Relaxed structures from a DFT study of an N dangling bond (backed by two Ga and one Al) near the interface of Al2O3 on Al0.25Ga0.75N(0001)

They can include metastable forms and reference structures, such as a clean host or a free molecule. Learned potentials proposed many of the starting structures, and made any amorphous part.

A periodic cell (Al71Ga56H3N75O79, charge -1), relaxed in HSE06:
284
Lattice="11.4785 0 0 -0.4415 11.47 0 -0.3357 -0.4538 23.5157" pbc="T T T"
N 3.484 0.889 0.024
N 5.57 3.183 0.052
N 2.523 3.998 0.133
N 10.946 4.791 0.145
N 7.839 5.498 0.08
N 0.794 10.1 0.07
N 0.349 1.683 0.219
N 8.719 2.401 0.166
N 4.709 6.292 0.225
N 6.911 8.599 0.2
N 6.529 0.166 0.334
N 10.032 7.848 0.339
N 3.94 9.335 0.268
N 9.108 10.925 0.339
N 1.734 7.081 0.382
Al 5.165 1.461 0.734
Ga 2.175 2.188 0.734
Ga 7.343 3.723 0.695
Ga 10.477 3.012 0.769
Ga 4.307 4.471 0.777
Ga 1.239 5.329 0.792
Ga 9.572 6.006 0.82
Ga 6.527 6.767 0.79
Al 3.417 7.558 0.844
Ga 0.401 8.302 0.825
Ga 2.555 10.62 0.765
Ga 10.956 11.331 0.817
Al 8.277 0.72 0.891
Ga 8.665 9.092 0.908
Al 5.65 9.834 0.874
N 5.164 1.396 2.683
N 2.147 2.166 2.713
N 10.504 2.967 2.723
N 7.39 3.727 2.699
N 4.309 4.491 2.741
N 6.524 6.799 2.749
N 2.545 10.67 2.732
N 8.234 0.686 2.771
N 1.227 5.276 2.789
N 9.606 6.015 2.778
N 3.428 7.573 2.768
N 0.367 8.327 2.815
N 8.713 9.095 2.827
N 5.657 9.898 2.762
N 10.939 11.377 2.763
Al 6.495 0.186 3.343
Al 3.434 0.929 3.34
Ga 5.629 3.197 3.323
Ga 2.538 3.977 3.349
Al 1.678 7.048 3.307
Ga 0.359 1.7 3.358
Ga 8.727 2.477 3.359
Ga 10.949 4.747 3.384
Ga 7.829 5.505 3.361
Ga 4.75 6.29 3.357
Ga 10.067 7.813 3.382
Ga 6.945 8.581 3.409
Ga 3.864 9.366 3.352
Ga 0.798 10.113 3.398
Ga 9.157 10.891 3.395
N 6.518 0.181 5.248
N 3.401 0.899 5.263
N 0.308 1.723 5.322
N 8.778 2.476 5.323
N 5.642 3.213 5.287
N 2.544 3.973 5.311
N 7.806 5.543 5.321
N 4.795 6.312 5.324
N 1.662 7.037 5.254
N 10.026 7.838 5.344
N 3.837 9.394 5.312
N 10.919 4.706 5.354
N 6.983 8.563 5.366
N 0.822 10.133 5.353
N 9.168 10.84 5.354
Ga 8.282 0.681 5.925
Ga 5.171 1.43 5.901
Ga 2.093 2.193 5.946
Al 10.501 2.959 5.948
Ga 7.411 3.734 5.918
Ga 4.317 4.507 5.89
Ga 1.221 5.262 5.931
Ga 9.601 6.027 5.92
Al 6.527 6.806 5.912
Ga 3.419 7.581 5.898
Ga 0.349 8.323 5.918
Al 8.731 9.085 5.931
Ga 5.627 9.869 5.914
Al 2.547 10.633 5.925
Ga 11.386 -0.081 5.962
N 4.27 4.496 7.837
N 6.533 6.809 7.804
N 8.751 9.101 7.832
N 2.565 10.61 7.83
N -0.059 -0.05 7.925
N 8.283 0.707 7.889
N 5.158 1.446 7.857
N 2.056 2.227 7.929
N 10.497 2.905 7.864
N 7.436 3.701 7.876
N 1.251 5.228 7.923
N 9.616 6.013 7.868
N 3.431 7.623 7.865
N 0.348 8.316 7.88
N 5.585 9.878 7.867
Ga 5.625 3.236 8.438
Ga 4.755 6.301 8.408
Ga 6.96 8.62 8.437
Ga 6.499 0.193 8.501
Ga 3.393 0.922 8.509
Al 0.329 1.69 8.542
Al 8.748 2.451 8.459
Al 2.57 3.972 8.473
Ga 10.909 4.72 8.498
Ga 7.841 5.524 8.466
Ga 1.679 7.054 8.497
Ga 10.059 7.794 8.498
Al 3.855 9.378 8.463
Ga 0.808 10.093 8.529
Ga 9.194 10.887 8.498
N 8.776 2.472 10.344
N 4.769 6.279 10.333
N 5.602 3.27 10.377
N 2.652 3.981 10.388
N 7.81 5.538 10.418
N 10.062 7.76 10.45
N 6.938 8.701 10.374
N 3.854 9.415 10.364
N 9.215 10.884 10.448
N 6.46 0.208 10.466
N 3.366 0.892 10.482
N 0.303 1.682 10.496
N 10.876 4.7 10.474
N 1.694 7.03 10.477
N 0.85 10.043 10.499
Ga 7.403 3.717 10.915
Ga 1.234 5.202 10.884
Ga 5.122 1.514 11.026
Al 10.458 2.934 11.039
Al 4.382 4.562 10.982
Ga 6.503 6.869 10.956
Ga 3.496 7.598 10.965
Ga 8.748 9.107 10.997
Al 5.592 9.909 10.987
Ga 8.282 0.69 11.053
Ga 2.084 2.232 11.064
Ga 0.341 8.254 11.141
Al 2.553 10.6 11.107
Ga -0.058 -0.185 11.18
Ga 9.539 6.011 11.168
H 8.321 0.719 12.593
O 7.332 3.363 12.747
O 1.161 4.991 12.714
O 6.607 7.35 12.721
O 5.331 9.911 12.728
O 4.736 2.019 12.846
O 4.736 4.759 12.751
O 3.886 7.484 12.768
O 9.076 8.955 12.819
O 10.404 2.976 12.865
O 2.591 10.781 12.905
O 1.878 2.43 12.986
O 9.007 6.109 13.005
O 0.24 7.869 13.045
O -0.239 10.721 12.986
Al 5.689 3.378 13.628
Al 8.166 7.644 13.556
Al 8.754 2.845 13.745
Al 0.509 3.568 13.665
Al 5.33 8.297 13.694
Al 4.001 6.044 13.791
Al 0.84 6.367 13.785
Al 4.162 10.737 13.839
Al 10.58 9.186 13.946
Al 3.323 2.159 13.985
Al 1.14 11.146 14.187
O 8.695 1.274 14.618
O -0.363 5.336 14.582
O 2.419 6.169 14.639
O 6.975 8.562 14.748
O 5.551 0.4 14.818
O 4.158 3.518 14.848
Al 9.336 5.701 14.798
O 5.113 6.782 14.907
O 4.253 9.307 14.87
O 3.109 0.677 14.986
O 9.022 3.951 15.043
O 9.604 7.6 14.982
O 0.445 0.794 15.06
O 6.699 2.906 15.081
O 0.747 9.642 15.121
O 9.482 10.193 15.108
Al 10.173 0.444 15.256
Al 7.053 1.081 15.436
O 0.854 3.346 15.393
O 7.523 5.849 15.527
Al 8.017 9.538 15.838
Al 6.518 7.239 16.005
Al 7.504 4.136 16.182
Al -0.111 4.736 16.324
Al 4.524 0.752 16.36
Al 2.365 6.35 16.412
O 7.281 11.006 16.404
Al 0.556 1.924 16.556
Al 4.356 3.854 16.593
Al 4.034 9.031 16.563
O 2.518 8.102 16.718
O 10.313 1.282 16.773
O 9.752 5.686 16.797
O 0.742 6.153 16.831
Al 0.987 9.103 16.773
Al 9.652 7.466 16.913
O 6.165 1.33 17.034
O 7.991 8.165 16.968
O 3.825 2.259 17.14
O 5.936 4.409 17.231
O 5.317 7.946 17.217
O 3.269 5.109 17.275
O 10.802 8.782 17.298
O 3.958 10.662 17.299
O -0.197 3.402 17.54
O 8.5 3.702 17.66
Al 7.174 0.279 17.931
Al 9.621 2.385 17.95
O 1.51 1.31 17.985
O 1.557 9.8 18.359
O 8.496 1.104 18.645
Al 9.085 5.245 18.555
Al 3.273 2.237 18.825
O 9.719 7.111 18.841
Al 5.063 7.587 18.943
Al 10.276 9.208 18.98
Al 1.518 -0.088 19.105
Al 5.888 4.551 19.06
O 5.903 10.71 19.091
O 2.101 3.59 19.196
O 3.737 8.734 19.239
O 8.676 10.016 19.215
Al 4.082 10.568 19.227
O -0.639 10.922 19.184
Al 0.274 3.377 19.338
Al 2.925 5.219 19.254
O 4.647 5.922 19.278
O 1.681 6.562 19.347
O 10.656 4.851 19.446
O 3.395 0.523 19.467
O 10.56 2.065 19.478
O 4.788 3.194 19.53
Al 1.936 8.366 19.529
Al 9.845 0.396 19.574
O 7.532 5.117 19.573
Al -0.196 6.569 19.706
Al 7.104 9.608 19.74
O 6.479 8.023 19.814
O 0.105 8.416 19.955
O 1.571 -0.335 21.019
O 6.708 2.021 21.233
O 0.539 3.549 21.216
O 3.064 5.015 21.156
O 3.979 10.53 21.193
O 9.277 0.528 21.295
O 2.048 8.631 21.319
O 3.392 2.205 21.424
Al 5.213 2.867 21.43
O 5.782 4.693 21.422
O 10.74 6.265 21.435
O 8.934 3.769 21.484
Al 7.583 5.05 21.525
O 7.226 9.677 21.507
Al 3.171 0.376 21.559
O 7.991 6.849 21.615
O 4.803 7.559 21.601
O 10.011 9.194 21.626
Al 0.475 9.514 21.648
Al 8.323 2.046 21.788
Al 2.229 3.569 21.774
Al 10.589 4.468 21.768
Al 6.603 7.995 21.772
Al 4.444 5.816 21.882
Al 3.651 8.922 21.925
Al 9.608 7.457 22.033
Al 8.741 10.394 22.037
H 0.008 1.206 22.716
H 6.22 -0.312 22.826

A periodic cell (Al71Ga56H3N75O79, charge +1), relaxed in HSE06:
284
Lattice="11.4785 0 0 -0.4415 11.47 0 -0.3357 -0.4538 23.5157" pbc="T T T"
N 3.487 0.886 0.018
N 5.573 3.179 0.053
N 2.53 4 0.117
N 10.942 4.796 0.114
N 7.839 5.493 0.077
N 0.801 10.089 0.072
N 0.354 1.685 0.2
N 8.719 2.399 0.155
N 4.711 6.289 0.199
N 6.917 8.594 0.19
N 6.532 0.167 0.317
N 10.032 7.843 0.336
N 3.947 9.335 0.251
N 9.111 10.923 0.328
N 1.731 7.077 0.607
Al 5.17 1.459 0.727
Ga 2.181 2.174 0.718
Ga 10.467 3.001 0.748
Ga 7.344 3.716 0.686
Ga 4.321 4.463 0.759
Ga 1.208 5.215 0.796
Ga 9.564 5.998 0.806
Ga 6.543 6.765 0.776
Al 3.54 7.592 0.845
Ga 2.565 10.627 0.755
Ga 10.947 11.347 0.806
Al 8.278 0.72 0.879
Ga 0.32 8.381 0.859
Ga 8.656 9.101 0.899
Al 5.667 9.845 0.856
N 5.162 1.393 2.673
N 2.144 2.169 2.697
N 10.505 2.971 2.704
N 7.389 3.726 2.689
N 4.307 4.487 2.724
N 6.511 6.8 2.734
N 3.391 7.562 2.748
N 5.649 9.893 2.744
N 2.541 10.672 2.72
N 10.938 11.377 2.749
N 8.232 0.682 2.758
N 1.227 5.295 2.783
N 9.599 6.015 2.765
N 0.371 8.316 2.825
N 8.711 9.093 2.816
Al 6.495 0.186 3.338
Al 3.436 0.936 3.336
Ga 5.635 3.187 3.317
Ga 2.556 3.959 3.346
Ga 3.862 9.394 3.35
Ga 0.354 1.702 3.355
Ga 8.723 2.473 3.353
Ga 10.918 4.74 3.385
Ga 7.818 5.499 3.357
Ga 4.759 6.263 3.353
Al 1.667 7.047 3.367
Ga 10.035 7.805 3.389
Ga 6.939 8.581 3.405
Ga 0.8 10.14 3.403
Ga 9.153 10.893 3.394
N 6.512 0.18 5.238
N 3.395 0.9 5.251
N 0.304 1.724 5.31
N 8.774 2.478 5.311
N 5.635 3.216 5.275
N 2.534 3.98 5.295
N 10.918 4.71 5.34
N 7.802 5.546 5.309
N 4.783 6.317 5.305
N 1.654 7.037 5.267
N 10.027 7.84 5.337
N 3.83 9.386 5.296
N 0.815 10.129 5.344
N 9.164 10.841 5.344
N 6.98 8.565 5.353
Ga 8.277 0.682 5.926
Ga 5.168 1.43 5.901
Ga 2.086 2.19 5.948
Al 10.494 2.955 5.949
Ga 7.407 3.734 5.917
Ga 4.313 4.505 5.891
Ga 9.592 6.026 5.925
Al 6.526 6.81 5.909
Ga 3.418 7.584 5.918
Ga 0.34 8.329 5.941
Al 8.724 9.092 5.933
Ga 5.628 9.872 5.915
Al 2.543 10.637 5.926
Ga 11.377 -0.077 5.966
Ga 1.213 5.257 5.954
N 5.154 1.448 7.848
N 4.263 4.499 7.827
N 6.526 6.808 7.793
N 8.748 9.1 7.826
N 2.561 10.609 7.822
N -0.062 -0.049 7.919
N 8.279 0.707 7.882
N 2.053 2.231 7.919
N 10.494 2.907 7.856
N 7.432 3.702 7.866
N 1.245 5.229 7.922
N 9.613 6.014 7.862
N 3.426 7.624 7.864
N 0.343 8.317 7.884
N 5.579 9.878 7.857
Ga 5.623 3.236 8.44
Ga 4.753 6.301 8.417
Ga 6.955 8.62 8.44
Ga 6.496 0.195 8.502
Ga 3.391 0.925 8.512
Al 0.325 1.692 8.546
Al 8.744 2.451 8.461
Al 2.566 3.972 8.482
Ga 10.902 4.719 8.509
Ga 7.834 5.524 8.469
Ga 1.674 7.055 8.512
Ga 10.053 7.796 8.509
Al 3.851 9.381 8.47
Ga 0.804 10.097 8.54
Ga 9.189 10.888 8.503
N 8.774 2.473 10.341
N 4.766 6.281 10.333
N 5.6 3.273 10.372
N 2.649 3.983 10.388
N 7.808 5.539 10.414
N 6.936 8.701 10.37
N 3.851 9.416 10.363
N 9.213 10.886 10.447
N 6.458 0.21 10.461
N 3.364 0.895 10.477
N 0.301 1.684 10.494
N 10.873 4.701 10.475
N 1.692 7.031 10.479
N 10.059 7.762 10.452
N 0.848 10.046 10.501
Ga 7.402 3.718 10.919
Ga 1.232 5.202 10.895
Ga 5.12 1.516 11.028
Al 10.455 2.935 11.045
Al 4.381 4.563 10.989
Ga 6.502 6.869 10.962
Ga 3.494 7.601 10.975
Ga 8.745 9.109 11.004
Al 5.591 9.911 10.988
Ga 8.279 0.691 11.055
Ga 2.081 2.233 11.07
Ga 0.338 8.257 11.149
Al 2.551 10.603 11.111
Ga -0.06 -0.182 11.188
Ga 9.536 6.013 11.174
H 8.32 0.713 12.596
O 7.336 3.366 12.748
O 1.156 4.993 12.721
O 6.609 7.355 12.722
O 5.333 9.91 12.726
O 4.738 2.024 12.843
O 4.74 4.763 12.751
O 3.884 7.481 12.772
O 9.078 8.959 12.822
O 10.405 2.981 12.869
O 2.593 10.788 12.905
O 1.877 2.431 12.99
O 9.006 6.113 13.005
O 0.24 7.874 13.047
O -0.237 10.729 12.991
Al 5.694 3.383 13.629
Al 8.166 7.649 13.56
Al 0.51 3.566 13.671
Al 5.33 8.297 13.694
Al 8.757 2.852 13.753
Al 4.001 6.042 13.798
Al 0.841 6.373 13.789
Al 4.166 10.738 13.833
Al 10.584 9.194 13.949
Al 3.327 2.16 13.983
Al 1.145 11.151 14.192
O 8.7 1.277 14.619
O -0.362 5.355 14.599
O 2.417 6.169 14.649
O 5.554 0.401 14.813
O 4.158 3.524 14.845
Al 9.337 5.705 14.793
O 6.977 8.562 14.754
O 5.113 6.782 14.912
O 4.252 9.308 14.865
O 3.112 0.681 14.989
O 9.601 7.599 14.989
O 0.451 0.795 15.075
O 6.705 2.911 15.081
O 9.032 3.956 15.054
O 0.753 9.643 15.124
O 9.488 10.194 15.117
Al 10.177 0.446 15.262
Al 7.055 1.083 15.432
O 0.843 3.351 15.404
O 7.531 5.853 15.535
Al 8.018 9.542 15.839
Al 6.519 7.24 16.006
Al 7.51 4.139 16.182
Al -0.114 4.742 16.331
Al 4.526 0.75 16.35
Al 2.365 6.345 16.42
O 7.283 11.01 16.405
Al 0.554 1.932 16.56
Al 4.358 3.855 16.587
Al 4.037 9.027 16.552
O 2.524 8.097 16.734
O 10.316 1.29 16.782
O 9.755 5.69 16.827
Al 0.996 9.102 16.773
O 0.75 6.14 16.869
Al 9.65 7.47 16.907
O 6.159 1.333 17.032
O 7.996 8.175 16.983
O 3.822 2.26 17.132
O 5.935 4.415 17.229
O 5.316 7.945 17.224
O 3.275 5.109 17.296
O 10.813 8.769 17.305
O 3.957 10.658 17.299
O -0.201 3.418 17.563
O 8.494 3.706 17.673
Al 7.169 0.283 17.926
O 1.515 1.336 18.012
Al 9.611 2.385 17.955
O 1.568 9.801 18.365
Al 9.086 5.246 18.563
O 8.49 1.1 18.651
Al 3.252 2.228 18.802
O 9.733 7.106 18.875
Al 5.068 7.584 18.943
Al 5.889 4.544 19.043
Al 10.285 9.21 18.973
Al 1.522 -0.089 19.103
O 5.905 10.703 19.086
O 2.106 3.59 19.233
Al 2.925 5.221 19.241
O 8.69 10.014 19.236
Al 4.086 10.569 19.208
O -0.632 10.924 19.183
Al 0.277 3.355 19.34
O 4.65 5.921 19.314
O 3.744 8.73 19.277
O 1.683 6.564 19.36
O 3.396 0.523 19.478
O 10.55 2.062 19.486
O 4.785 3.195 19.531
O 10.64 4.836 19.531
Al 1.945 8.365 19.529
Al 9.845 0.39 19.567
O 7.526 5.117 19.58
Al -0.178 6.575 19.708
Al 7.108 9.603 19.727
O 6.489 8.013 19.815
O 0.117 8.433 19.966
O 1.581 -0.353 21.025
O 6.704 1.999 21.234
O 0.54 3.511 21.229
O 3.042 5.037 21.175
O 3.985 10.532 21.195
O 9.286 0.527 21.296
O 3.405 2.2 21.439
Al 5.216 2.856 21.398
O 5.788 4.675 21.435
O 2.046 8.585 21.353
Al 3.181 0.372 21.537
O 8.926 3.766 21.488
Al 7.582 5.041 21.505
O 10.816 6.29 21.476
O 7.228 9.672 21.501
O 8.012 6.838 21.618
O 4.82 7.557 21.61
O 10.021 9.193 21.642
Al 0.472 9.506 21.621
Al 2.236 3.554 21.733
Al 10.587 4.468 21.684
Al 8.324 2.036 21.77
Al 4.463 5.812 21.836
Al 6.619 7.99 21.752
Al 3.668 8.922 21.889
Al 9.623 7.458 22.015
Al 8.741 10.392 22.02
H 0.011 1.211 22.696
H 6.223 -0.304 22.808
